Relaxed structures from a DFT study of the reaction SiH3CH3(g) → SiH2CH3* + H* (dissociative adsorption) at two neighbouring atoms of a step's edge (bare Si and bare Si) on otherwise H-covered 4H-SiC(000-1) with bilayer steps

They can include metastable forms and reference structures, such as a clean host or a free molecule. Learned potentials proposed many of the starting structures, and made any amorphous part.

A slab (C81H76Si81), relaxed in r2SCAN+rVV10 with the first 96 atoms held:
238
Lattice="12.2996 0 0 0 21.3035 0 0 0 25" pbc="T T F"
H 0 0 6
H 3.075 0 6
H 6.15 0 6
H 9.225 0 6
H 1.537 2.663 6
H 4.612 2.663 6
H 7.687 2.663 6
H 10.762 2.663 6
H 0 5.326 6
H 3.075 5.326 6
H 6.15 5.326 6
H 9.225 5.326 6
H 1.537 7.989 6
H 4.612 7.989 6
H 7.687 7.989 6
H 10.762 7.989 6
H 0 10.652 6
H 3.075 10.652 6
H 6.15 10.652 6
H 9.225 10.652 6
H 1.537 13.315 6
H 4.612 13.315 6
H 7.687 13.315 6
H 10.762 13.315 6
H 0 15.978 6
H 3.075 15.978 6
H 6.15 15.978 6
H 9.225 15.978 6
H 1.537 18.641 6
H 4.612 18.641 6
H 7.687 18.641 6
H 10.762 18.641 6
Si 0 0 7.49
Si 3.075 0 7.49
Si 6.15 0 7.49
Si 9.225 0 7.49
Si 1.537 2.663 7.49
Si 4.612 2.663 7.49
Si 7.687 2.663 7.49
Si 10.762 2.663 7.49
Si 0 5.326 7.49
Si 3.075 5.326 7.49
Si 6.15 5.326 7.49
Si 9.225 5.326 7.49
Si 1.537 7.989 7.49
Si 4.612 7.989 7.49
Si 7.687 7.989 7.49
Si 10.762 7.989 7.49
Si 0 10.652 7.49
Si 3.075 10.652 7.49
Si 6.15 10.652 7.49
Si 9.225 10.652 7.49
Si 1.537 13.315 7.49
Si 4.612 13.315 7.49
Si 7.687 13.315 7.49
Si 10.762 13.315 7.49
Si 0 15.978 7.49
Si 3.075 15.978 7.49
Si 6.15 15.978 7.49
Si 9.225 15.978 7.49
Si 1.537 18.641 7.49
Si 4.612 18.641 7.49
Si 7.687 18.641 7.49
Si 10.762 18.641 7.49
C 0 1.775 8.117
C 3.075 1.775 8.117
C 6.15 1.775 8.117
C 9.225 1.775 8.117
C 1.537 4.438 8.117
C 4.612 4.438 8.117
C 7.687 4.438 8.117
C 10.762 4.438 8.117
C 0 7.101 8.117
C 3.075 7.101 8.117
C 6.15 7.101 8.117
C 9.225 7.101 8.117
C 1.537 9.764 8.117
C 4.612 9.764 8.117
C 7.687 9.764 8.117
C 10.762 9.764 8.117
C 0 12.427 8.117
C 3.075 12.427 8.117
C 6.15 12.427 8.117
C 9.225 12.427 8.117
C 1.537 15.09 8.117
C 4.612 15.09 8.117
C 7.687 15.09 8.117
C 10.762 15.09 8.117
C 0 17.753 8.117
C 3.075 17.753 8.117
C 6.15 17.753 8.117
C 9.225 17.753 8.117
C 1.537 20.416 8.117
C 4.612 20.416 8.117
C 7.687 20.416 8.117
C 10.762 20.416 8.117
Si 0 1.779 10.003
Si 3.075 1.777 10
Si 6.15 1.779 10.002
Si 9.225 1.779 10.002
Si 1.536 4.44 9.998
Si 4.615 4.439 9.997
Si 7.688 4.442 9.999
Si 10.762 4.442 9.999
Si 3.075 7.1 9.999
Si 6.152 7.105 9.999
Si 9.224 7.105 10
Si 12.297 7.106 9.996
Si 1.539 9.757 10.006
Si 4.61 9.757 10.007
Si 7.688 9.763 9.998
Si 10.761 9.764 9.999
Si 0 12.422 9.998
Si 3.075 12.422 9.999
Si 6.149 12.421 9.999
Si 9.224 12.424 9.998
Si 1.538 15.089 10.008
Si 4.612 15.089 10.008
Si 7.687 15.089 10.008
Si 10.762 15.09 10.008
Si 0 17.747 10.014
Si 3.075 17.747 10.014
Si 6.15 17.747 10.014
Si 9.225 17.747 10.014
Si 1.537 20.422 9.986
Si 4.612 20.422 9.986
Si 7.687 20.422 9.986
Si 10.762 20.422 9.986
C 1.538 0.889 10.59
C 4.612 0.889 10.59
C 7.688 0.889 10.591
C 10.762 0.889 10.591
C 0 3.554 10.593
C 3.076 3.553 10.588
C 6.151 3.554 10.592
C 9.225 3.555 10.591
C 1.533 6.218 10.572
C 4.614 6.214 10.58
C 7.688 6.216 10.582
C 10.762 6.217 10.583
C 6.152 8.877 10.627
C 9.224 8.876 10.631
C 12.297 8.876 10.629
C 1.538 11.532 10.629
C 4.611 11.531 10.631
C 7.688 11.535 10.629
C 10.762 11.535 10.629
C 0 14.195 10.628
C 3.075 14.194 10.629
C 6.149 14.194 10.628
C 9.225 14.197 10.628
C 0 19.537 10.567
C 3.075 19.537 10.567
C 6.15 19.537 10.567
C 9.225 19.537 10.567
C 3.074 8.858 10.655
C 1.538 16.867 10.664
C 4.612 16.867 10.664
C 7.687 16.867 10.663
C 10.762 16.867 10.663
H 1.539 0.884 11.692
H 4.612 0.883 11.692
H 7.687 0.883 11.692
H 10.762 0.883 11.692
H 3.088 3.542 11.688
H -0.001 3.558 11.694
H 6.149 3.559 11.693
H 9.225 3.558 11.693
H 1.516 6.213 11.668
H 4.633 6.194 11.68
H 7.687 6.201 11.682
H 10.763 6.202 11.682
H 0 19.584 11.661
H 3.075 19.584 11.661
H 6.15 19.584 11.661
H 9.225 19.584 11.661
Si 6.162 8.875 12.506
Si 9.224 8.876 12.512
Si 12.292 8.884 12.507
Si 1.537 11.521 12.519
Si 4.611 11.513 12.521
Si 7.689 11.524 12.52
Si 10.761 11.525 12.52
Si 0 14.177 12.516
Si 3.075 14.174 12.517
Si 6.149 14.175 12.517
Si 9.225 14.179 12.516
Si 3.068 8.836 12.556
Si 1.538 16.844 12.564
Si 4.612 16.844 12.564
Si 7.686 16.846 12.564
Si 10.762 16.847 12.564
H 6.205 7.473 13.011
H 9.226 7.475 13.041
H 12.276 7.484 13.029
C 1.527 9.746 13.123
C 4.621 9.733 13.127
C 7.692 9.748 13.119
C 10.758 9.747 13.12
C 0 12.403 13.116
C 3.075 12.398 13.117
C 6.149 12.4 13.116
C 9.225 12.406 13.116
C 1.538 15.052 13.115
C 4.612 15.052 13.115
C 7.686 15.053 13.114
C 10.762 15.055 13.114
H 2.132 4.766 13.217
C 0.001 17.603 13.313
C 3.075 17.603 13.313
C 6.149 17.603 13.313
C 9.224 17.604 13.313
H 0.003 18.694 13.303
H 3.075 18.693 13.302
H 6.148 18.694 13.302
H 9.223 18.694 13.303
C 1.944 5.466 14.032
H 0.899 5.773 13.984
H 4.505 6.341 14.048
Si 3.135 6.924 13.987
H 4.643 9.746 14.226
H 7.686 9.745 14.218
H 10.762 9.747 14.219
H 1.51 9.753 14.222
H 0.001 12.409 14.216
H 3.073 12.404 14.218
H 6.15 12.407 14.217
H 9.224 12.413 14.217
H 1.537 15.04 14.215
H 4.612 15.04 14.216
H 7.687 15.041 14.215
H 10.762 15.042 14.215
H 0 17.301 14.369
H 3.075 17.301 14.369
H 6.149 17.301 14.369
H 9.225 17.302 14.369
H 2.102 4.931 14.972
H 2.964 7.662 15.281

A slab (C81H76Si81), relaxed in r2SCAN+rVV10 with the first 96 atoms held:
238
Lattice="12.2996 0 0 0 21.3035 0 0 0 25" pbc="T T F"
H 0 0 6
H 3.075 0 6
H 6.15 0 6
H 9.225 0 6
H 1.537 2.663 6
H 4.612 2.663 6
H 7.687 2.663 6
H 10.762 2.663 6
H 0 5.326 6
H 3.075 5.326 6
H 6.15 5.326 6
H 9.225 5.326 6
H 1.537 7.989 6
H 4.612 7.989 6
H 7.687 7.989 6
H 10.762 7.989 6
H 0 10.652 6
H 3.075 10.652 6
H 6.15 10.652 6
H 9.225 10.652 6
H 1.537 13.315 6
H 4.612 13.315 6
H 7.687 13.315 6
H 10.762 13.315 6
H 0 15.978 6
H 3.075 15.978 6
H 6.15 15.978 6
H 9.225 15.978 6
H 1.537 18.641 6
H 4.612 18.641 6
H 7.687 18.641 6
H 10.762 18.641 6
Si 0 0 7.49
Si 3.075 0 7.49
Si 6.15 0 7.49
Si 9.225 0 7.49
Si 1.537 2.663 7.49
Si 4.612 2.663 7.49
Si 7.687 2.663 7.49
Si 10.762 2.663 7.49
Si 0 5.326 7.49
Si 3.075 5.326 7.49
Si 6.15 5.326 7.49
Si 9.225 5.326 7.49
Si 1.537 7.989 7.49
Si 4.612 7.989 7.49
Si 7.687 7.989 7.49
Si 10.762 7.989 7.49
Si 0 10.652 7.49
Si 3.075 10.652 7.49
Si 6.15 10.652 7.49
Si 9.225 10.652 7.49
Si 1.537 13.315 7.49
Si 4.612 13.315 7.49
Si 7.687 13.315 7.49
Si 10.762 13.315 7.49
Si 0 15.978 7.49
Si 3.075 15.978 7.49
Si 6.15 15.978 7.49
Si 9.225 15.978 7.49
Si 1.537 18.641 7.49
Si 4.612 18.641 7.49
Si 7.687 18.641 7.49
Si 10.762 18.641 7.49
C 0 1.775 8.117
C 3.075 1.775 8.117
C 6.15 1.775 8.117
C 9.225 1.775 8.117
C 1.537 4.438 8.117
C 4.612 4.438 8.117
C 7.687 4.438 8.117
C 10.762 4.438 8.117
C 0 7.101 8.117
C 3.075 7.101 8.117
C 6.15 7.101 8.117
C 9.225 7.101 8.117
C 1.537 9.764 8.117
C 4.612 9.764 8.117
C 7.687 9.764 8.117
C 10.762 9.764 8.117
C 0 12.427 8.117
C 3.075 12.427 8.117
C 6.15 12.427 8.117
C 9.225 12.427 8.117
C 1.537 15.09 8.117
C 4.612 15.09 8.117
C 7.687 15.09 8.117
C 10.762 15.09 8.117
C 0 17.753 8.117
C 3.075 17.753 8.117
C 6.15 17.753 8.117
C 9.225 17.753 8.117
C 1.537 20.416 8.117
C 4.612 20.416 8.117
C 7.687 20.416 8.117
C 10.762 20.416 8.117
Si 0 1.779 10.002
Si 3.075 1.779 10.002
Si 6.15 1.78 10.003
Si 9.225 1.779 10.002
Si 1.537 4.442 9.998
Si 4.612 4.44 9.998
Si 7.689 4.44 9.996
Si 10.762 4.442 9.999
Si 0 7.104 10
Si 3.073 7.106 9.997
Si 6.152 7.1 9.998
Si 9.227 7.105 9.997
Si 1.536 9.764 9.998
Si 4.615 9.757 10.006
Si 7.685 9.756 10.008
Si 10.762 9.763 9.999
Si -0.001 12.424 9.998
Si 3.076 12.421 9.999
Si 6.15 12.421 9.999
Si 9.224 12.421 9.999
Si 1.538 15.089 10.008
Si 4.612 15.089 10.008
Si 7.687 15.089 10.008
Si 10.762 15.089 10.008
Si 0 17.747 10.014
Si 3.075 17.747 10.014
Si 6.15 17.747 10.014
Si 9.224 17.747 10.014
Si 1.537 20.422 9.986
Si 4.612 20.422 9.986
Si 7.687 20.423 9.986
Si 10.762 20.422 9.986
C 1.537 0.889 10.591
C 4.612 0.889 10.591
C 7.687 0.889 10.591
C 10.762 0.889 10.591
C 0 3.555 10.591
C 3.074 3.555 10.592
C 6.15 3.556 10.593
C 9.225 3.554 10.591
C 1.538 6.217 10.582
C 4.611 6.217 10.574
C 7.691 6.215 10.572
C 10.763 6.216 10.582
C 0 8.875 10.631
C 3.072 8.877 10.627
C 9.227 8.875 10.629
C 1.537 11.535 10.63
C 4.613 11.531 10.631
C 7.686 11.531 10.63
C 10.762 11.535 10.63
C 0 14.196 10.628
C 3.075 14.194 10.628
C 6.15 14.194 10.629
C 9.224 14.194 10.628
C 0 19.537 10.567
C 3.075 19.537 10.567
C 6.15 19.537 10.567
C 9.225 19.537 10.567
C 6.148 8.857 10.657
C 1.538 16.867 10.663
C 4.612 16.866 10.664
C 7.687 16.866 10.664
C 10.762 16.867 10.663
H 1.537 0.883 11.692
H 4.612 0.883 11.692
H 7.688 0.884 11.692
H 10.762 0.883 11.692
H 0 3.559 11.693
H 3.072 3.556 11.694
H 6.155 3.559 11.694
H 9.223 3.56 11.693
H 1.538 6.201 11.682
H 4.598 6.215 11.672
H 7.709 6.194 11.67
H 10.761 6.202 11.682
H 0 19.584 11.661
H 3.075 19.584 11.661
H 6.15 19.584 11.661
H 9.225 19.584 11.661
Si -0.001 8.873 12.512
Si 3.064 8.879 12.503
Si 9.232 8.875 12.509
Si 1.535 11.523 12.52
Si 4.612 11.516 12.521
Si 7.686 11.516 12.519
Si 10.763 11.522 12.52
Si -0.001 14.178 12.516
Si 3.075 14.175 12.517
Si 6.149 14.173 12.517
Si 9.224 14.175 12.517
Si 6.145 8.834 12.56
Si 1.537 16.846 12.564
Si 4.612 16.844 12.564
Si 7.687 16.844 12.564
Si 10.761 16.846 12.564
H 0 7.473 13.04
H 3.04 7.475 13.006
H 9.252 7.475 13.027
C 1.533 9.745 13.119
C 4.6 9.738 13.128
C 7.694 9.738 13.124
C 10.765 9.745 13.119
C -0.001 12.404 13.116
C 3.075 12.401 13.116
C 6.149 12.397 13.117
C 9.223 12.4 13.115
C 1.537 15.053 13.114
C 4.612 15.051 13.115
C 7.686 15.051 13.115
C 10.761 15.053 13.114
C 0 17.603 13.313
C 3.075 17.602 13.313
C 6.149 17.602 13.313
C 9.224 17.602 13.313
H 0 18.694 13.302
H 3.076 18.693 13.302
H 6.149 18.692 13.302
H 9.222 18.693 13.302
H 4.531 5.112 13.476
H 7.426 6.026 13.729
Si 6.241 6.896 13.967
H 1.538 9.743 14.218
H 4.577 9.75 14.227
H 7.716 9.748 14.223
H 10.764 9.744 14.218
H -0.001 12.411 14.217
H 3.074 12.408 14.217
H 6.151 12.404 14.218
H 9.222 12.406 14.216
H 1.537 15.041 14.215
H 4.612 15.039 14.216
H 7.687 15.039 14.215
H 10.761 15.041 14.215
C 4.805 5.731 14.331
H 0 17.301 14.369
H 3.075 17.301 14.369
H 6.15 17.3 14.369
H 9.224 17.301 14.369
H 3.914 6.267 14.659
H 5.118 5.063 15.138
H 6.526 7.609 15.255

A slab (C81H76Si81), relaxed in r2SCAN+rVV10 with the first 96 atoms held:
238
Lattice="12.2996 0 0 0 21.3035 0 0 0 25" pbc="T T F"
H 0 0 6
H 3.075 0 6
H 6.15 0 6
H 9.225 0 6
H 1.537 2.663 6
H 4.612 2.663 6
H 7.687 2.663 6
H 10.762 2.663 6
H 0 5.326 6
H 3.075 5.326 6
H 6.15 5.326 6
H 9.225 5.326 6
H 1.537 7.989 6
H 4.612 7.989 6
H 7.687 7.989 6
H 10.762 7.989 6
H 0 10.652 6
H 3.075 10.652 6
H 6.15 10.652 6
H 9.225 10.652 6
H 1.537 13.315 6
H 4.612 13.315 6
H 7.687 13.315 6
H 10.762 13.315 6
H 0 15.978 6
H 3.075 15.978 6
H 6.15 15.978 6
H 9.225 15.978 6
H 1.537 18.641 6
H 4.612 18.641 6
H 7.687 18.641 6
H 10.762 18.641 6
Si 0 0 7.49
Si 3.075 0 7.49
Si 6.15 0 7.49
Si 9.225 0 7.49
Si 1.537 2.663 7.49
Si 4.612 2.663 7.49
Si 7.687 2.663 7.49
Si 10.762 2.663 7.49
Si 0 5.326 7.49
Si 3.075 5.326 7.49
Si 6.15 5.326 7.49
Si 9.225 5.326 7.49
Si 1.537 7.989 7.49
Si 4.612 7.989 7.49
Si 7.687 7.989 7.49
Si 10.762 7.989 7.49
Si 0 10.652 7.49
Si 3.075 10.652 7.49
Si 6.15 10.652 7.49
Si 9.225 10.652 7.49
Si 1.537 13.315 7.49
Si 4.612 13.315 7.49
Si 7.687 13.315 7.49
Si 10.762 13.315 7.49
Si 0 15.978 7.49
Si 3.075 15.978 7.49
Si 6.15 15.978 7.49
Si 9.225 15.978 7.49
Si 1.537 18.641 7.49
Si 4.612 18.641 7.49
Si 7.687 18.641 7.49
Si 10.762 18.641 7.49
C 0 1.775 8.117
C 3.075 1.775 8.117
C 6.15 1.775 8.117
C 9.225 1.775 8.117
C 1.537 4.438 8.117
C 4.612 4.438 8.117
C 7.687 4.438 8.117
C 10.762 4.438 8.117
C 0 7.101 8.117
C 3.075 7.101 8.117
C 6.15 7.101 8.117
C 9.225 7.101 8.117
C 1.537 9.764 8.117
C 4.612 9.764 8.117
C 7.687 9.764 8.117
C 10.762 9.764 8.117
C 0 12.427 8.117
C 3.075 12.427 8.117
C 6.15 12.427 8.117
C 9.225 12.427 8.117
C 1.537 15.09 8.117
C 4.612 15.09 8.117
C 7.687 15.09 8.117
C 10.762 15.09 8.117
C 0 17.753 8.117
C 3.075 17.753 8.117
C 6.15 17.753 8.117
C 9.225 17.753 8.117
C 1.537 20.416 8.117
C 4.612 20.416 8.117
C 7.687 20.416 8.117
C 10.762 20.416 8.117
Si 0 1.779 10.002
Si 3.075 1.779 10.002
Si 6.149 1.78 10.003
Si 9.225 1.779 10.002
Si 1.537 4.441 9.999
Si 4.611 4.44 9.996
Si 7.687 4.439 9.998
Si 10.762 4.441 9.999
Si 0 7.104 10
Si 3.072 7.104 9.995
Si 6.148 7.099 10
Si 9.226 7.105 9.999
Si 1.537 9.762 9.999
Si 4.615 9.757 10.006
Si 7.686 9.757 10.006
Si 10.763 9.763 9.998
Si 0.001 12.424 9.998
Si 3.076 12.423 9.998
Si 6.151 12.422 9.998
Si 9.225 12.422 9.999
Si 1.538 15.09 10.008
Si 4.613 15.089 10.008
Si 7.688 15.089 10.008
Si 10.762 15.089 10.008
Si 0 17.747 10.014
Si 3.075 17.747 10.014
Si 6.15 17.747 10.014
Si 9.225 17.747 10.014
Si 1.537 20.423 9.986
Si 4.612 20.423 9.986
Si 7.687 20.423 9.986
Si 10.762 20.423 9.986
C 1.537 0.889 10.591
C 4.612 0.889 10.591
C 7.687 0.889 10.591
C 10.762 0.889 10.591
C 0 3.555 10.591
C 3.074 3.555 10.591
C 6.149 3.556 10.591
C 9.225 3.554 10.591
C 1.537 6.217 10.583
C 4.605 6.216 10.567
C 7.688 6.215 10.581
C 10.762 6.216 10.583
C 0 8.875 10.632
C 3.074 8.874 10.632
C 9.227 8.876 10.629
C 1.538 11.534 10.63
C 4.614 11.533 10.628
C 7.686 11.531 10.631
C 10.763 11.535 10.63
C 0.001 14.196 10.628
C 3.076 14.195 10.628
C 6.15 14.195 10.628
C 9.225 14.194 10.628
C 0 19.537 10.567
C 3.075 19.537 10.567
C 6.15 19.537 10.567
C 9.225 19.537 10.567
C 6.15 8.86 10.654
C 1.538 16.867 10.663
C 4.613 16.867 10.663
C 7.687 16.867 10.663
C 10.762 16.867 10.663
H 1.537 0.883 11.692
H 4.612 0.884 11.692
H 7.687 0.884 11.692
H 10.762 0.883 11.692
H 0 3.559 11.693
H 3.077 3.56 11.693
H 6.148 3.562 11.693
H 9.223 3.559 11.693
H 1.539 6.202 11.682
H 4.588 6.194 11.663
H 7.708 6.192 11.681
H 10.761 6.201 11.682
H 0 19.584 11.661
H 3.075 19.584 11.661
H 6.15 19.584 11.661
H 9.225 19.584 11.661
Si 0.002 8.873 12.512
Si 3.076 8.878 12.511
Si 9.237 8.874 12.507
Si 1.539 11.521 12.52
Si 4.614 11.524 12.516
Si 7.688 11.517 12.521
Si 10.765 11.523 12.52
Si 0.002 14.178 12.516
Si 3.075 14.178 12.516
Si 6.152 14.176 12.517
Si 9.225 14.176 12.517
Si 6.147 8.843 12.553
Si 1.538 16.847 12.564
Si 4.613 16.845 12.564
Si 7.688 16.845 12.564
Si 10.763 16.845 12.564
H -0.001 7.472 13.04
H 3.089 7.476 13.043
H 9.268 7.474 13.019
C 1.538 9.74 13.122
C 7.698 9.737 13.128
C 10.768 9.746 13.12
C 4.607 9.754 13.122
C 0.003 12.403 13.117
C 3.076 12.403 13.115
C 6.152 12.4 13.117
C 9.226 12.401 13.117
C 1.538 15.055 13.114
C 4.614 15.052 13.115
C 7.688 15.053 13.115
C 10.763 15.052 13.115
C 0 17.604 13.313
C 3.076 17.603 13.313
C 6.151 17.603 13.313
C 9.225 17.603 13.313
H 0 18.694 13.302
H 3.078 18.694 13.302
H 6.151 18.693 13.302
H 9.225 18.693 13.302
H 5.269 5.73 13.5
Si 6.131 6.876 13.905
H 7.498 6.304 14.069
H 1.539 9.742 14.221
H 10.764 9.744 14.219
H 4.587 9.772 14.22
H 7.723 9.752 14.228
H 0.002 12.41 14.217
H 3.079 12.409 14.216
H 6.148 12.407 14.217
H 9.226 12.408 14.217
H 1.539 15.042 14.215
H 4.613 15.04 14.215
H 7.688 15.041 14.216
H 10.763 15.041 14.215
H 0.001 17.302 14.369
H 3.076 17.301 14.369
H 6.151 17.301 14.369
H 9.225 17.301 14.369
C 5.541 7.45 15.602
H 4.489 7.742 15.565
H 6.118 8.304 15.962
H 5.642 6.645 16.332
